Relaxed structures: Fm-3m Cu(111) on Pnma Ni3B(010)

4 cells of Cu(111) on 1 of Ni3B(010), with [1-21] along [001]; the film is strained by +1.8% and −1.0% in the plane and −0.1% along its normal. The learned potential PET-MAD placed the film on the substrate, for up to three pairs of terminations. DFT then relaxed up to 6 Å on each side of the interface, with the rest of the substrate held and the rest of the film rigid, and the same atoms of each slab alone.

The interface (B8Cu24Ni24), relaxed in r2SCAN+rVV10:
56
Lattice="4.3277 0 0 0 5.1392 0 0 0 38.4" pbc="T T F"
Ni 2.721 2.408 7.416
Ni 3.766 4.976 7.413
B 1.995 0.619 7.561
B 0.165 3.189 7.56
Ni 0.641 1.612 8.51
Ni 1.517 4.181 8.51
Ni 2.816 0.917 9.448
Ni 3.67 3.49 9.448
Ni 0.572 0.148 10.632
Ni 1.59 2.716 10.63
B 4.072 1.964 10.661
B 2.414 4.532 10.665
Ni 2.833 0.927 11.875
Ni 3.658 3.496 11.875
Ni 0.669 1.643 12.682
Ni 1.495 4.213 12.682
B 1.898 0.605 13.913
Ni 2.729 2.431 13.913
B 0.266 3.174 13.913
Ni 3.763 5.001 13.913
Ni 0.641 1.637 15.105
Ni 1.521 4.204 15.107
Ni 2.818 0.91 16.026
Ni 3.671 3.484 16.032
Ni 0.591 0.171 17.032
Ni 1.573 2.729 17.04
B 4.032 1.937 17.289
B 2.435 4.498 17.285
Ni 3.133 0.63 18.662
Ni 3.329 3.203 18.69
Ni 0.95 1.717 18.989
Ni 1.155 4.276 18.988
Cu 2.598 1.825 20.802
Cu 0.398 0.472 20.917
Cu 0.408 3.064 20.921
Cu 2.621 4.383 20.864
Cu 1.91 0.517 22.9
Cu 4.059 1.785 22.927
Cu 1.91 3.077 22.908
Cu 4.065 4.352 22.946
Cu 3.396 0.505 24.97
Cu 1.233 1.792 24.96
Cu 3.394 3.071 24.974
Cu 1.237 4.363 24.964
Cu 0.537 0.505 27.017
Cu 2.7 1.79 27.017
Cu 0.537 3.074 27.017
Cu 2.7 4.359 27.017
Cu 1.996 0.499 29.044
Cu 4.159 1.784 29.044
Cu 1.996 3.069 29.044
Cu 4.159 4.354 29.044
Cu 3.459 0.5 31.064
Cu 1.296 1.784 31.064
Cu 3.459 3.069 31.064
Cu 1.296 4.354 31.064

The strained slab of Fm-3m Cu(111) alone (Cu24), relaxed in r2SCAN+rVV10:
24
Lattice="4.3277 0 0 0 5.1392 0 0 0 24" pbc="T T F"
Cu 0.404 0.511 6.908
Cu 2.568 1.796 6.908
Cu 0.404 3.081 6.908
Cu 2.568 4.365 6.908
Cu 1.893 0.511 8.931
Cu 4.057 1.796 8.931
Cu 1.893 3.08 8.931
Cu 4.057 4.365 8.931
Cu 3.398 0.511 10.972
Cu 1.234 1.796 10.972
Cu 3.398 3.081 10.972
Cu 1.234 4.365 10.972
Cu 0.532 0.511 13.015
Cu 2.696 1.796 13.015
Cu 0.532 3.081 13.015
Cu 2.696 4.365 13.015
Cu 1.991 0.506 15.042
Cu 4.155 1.79 15.042
Cu 1.991 3.075 15.042
Cu 4.155 4.36 15.042
Cu 3.455 0.506 17.062
Cu 1.291 1.791 17.062
Cu 3.455 3.076 17.062
Cu 1.291 4.36 17.062

The interface (B8Cu24Ni24), relaxed in r2SCAN+rVV10:
56
Lattice="4.3277 0 0 0 5.1392 0 0 0 38.4" pbc="T T F"
Ni 0.685 1.649 7.224
Ni 1.47 4.216 7.224
Ni 2.764 2.423 8.308
Ni 3.721 4.995 8.308
B 1.883 0.611 8.381
B 0.273 3.183 8.382
Ni 0.659 1.638 9.61
Ni 1.5 4.205 9.61
Ni 2.828 0.93 10.375
Ni 3.66 3.501 10.376
Ni 0.562 0.144 11.618
B 4.064 1.967 11.604
Ni 1.6 2.713 11.618
B 2.424 4.537 11.606
Ni 2.833 0.927 12.832
Ni 3.658 3.496 12.832
Ni 0.669 1.643 13.64
Ni 1.495 4.213 13.64
B 1.896 0.603 14.87
Ni 2.72 2.436 14.857
B 0.263 3.172 14.869
Ni 3.767 5.005 14.857
Ni 0.678 1.653 16.11
Ni 1.476 4.223 16.11
Ni 2.838 0.927 16.878
Ni 3.641 3.491 16.881
B 4.039 1.959 18.098
B 2.428 4.527 18.081
Ni 0.59 0.146 18.19
Ni 1.55 2.718 18.192
Ni 2.822 0.911 19.297
Ni 3.63 3.495 19.303
Cu 0.712 1.583 20.342
Cu 1.393 4.158 20.383
Cu 2.892 2.383 21.258
Cu 3.533 4.964 21.276
Cu 0.892 2.508 22.781
Cu 1.022 5.075 22.892
Cu 3.121 1.165 23.246
Cu 3.08 3.731 23.237
Cu 0.422 1.191 25.072
Cu 0.418 3.754 25.058
Cu 2.541 2.462 25.201
Cu 2.543 5.031 25.205
Cu 1.868 1.18 27.192
Cu 4.032 2.465 27.192
Cu 1.868 3.75 27.192
Cu 4.032 5.035 27.192
Cu 3.327 1.175 29.218
Cu 1.163 2.46 29.218
Cu 3.327 3.744 29.218
Cu 1.163 5.029 29.218
Cu 0.463 1.175 31.239
Cu 2.627 2.46 31.239
Cu 0.463 3.745 31.239
Cu 2.627 5.03 31.239

The interface (B8Cu24Ni24), relaxed in r2SCAN+rVV10:
56
Lattice="4.3277 0 0 0 5.1392 0 0 0 38.4" pbc="T T F"
Ni 2.884 0.912 7.432
Ni 3.607 3.484 7.432
Ni 0.711 1.646 8.01
Ni 1.454 4.216 8.013
B 1.888 0.588 9.264
Ni 2.706 2.427 9.318
B 0.274 3.156 9.263
Ni 3.786 4.996 9.318
Ni 0.661 1.637 10.516
Ni 1.501 4.207 10.516
Ni 2.826 0.929 11.318
Ni 3.664 3.499 11.318
Ni 0.565 0.138 12.541
B 4.061 1.965 12.541
Ni 1.599 2.708 12.541
B 2.43 4.535 12.541
Ni 2.833 0.927 13.772
Ni 3.658 3.496 13.772
Ni 0.671 1.646 14.566
Ni 1.49 4.217 14.566
B 1.893 0.609 15.792
Ni 2.729 2.43 15.826
B 0.264 3.179 15.787
Ni 3.757 5 15.829
Ni 0.64 1.649 17.007
Ni 1.514 4.213 17.008
Ni 2.803 0.926 17.9
Ni 3.674 3.492 17.906
Ni 0.554 0.144 18.988
B 4.079 1.939 19.025
Ni 1.591 2.709 19.001
B 2.385 4.503 19.011
Cu 3.066 0.671 20.564
Cu 3.37 3.247 20.609
Cu 0.905 1.706 20.997
Cu 1.185 4.282 21.003
Cu 2.635 1.816 22.793
Cu 2.667 4.377 22.878
Cu 0.438 0.471 22.958
Cu 0.438 3.064 22.961
Cu 1.973 0.51 24.922
Cu 1.974 3.068 24.931
Cu 4.119 1.778 24.962
Cu 4.126 4.349 24.982
Cu 3.433 0.496 27
Cu 1.269 1.781 27
Cu 3.433 3.066 27
Cu 1.269 4.351 27
Cu 0.564 0.491 29.026
Cu 2.728 1.776 29.026
Cu 0.564 3.061 29.026
Cu 2.728 4.345 29.026
Cu 2.028 0.491 31.047
Cu 4.192 1.776 31.047
Cu 2.028 3.061 31.047
Cu 4.192 4.346 31.047
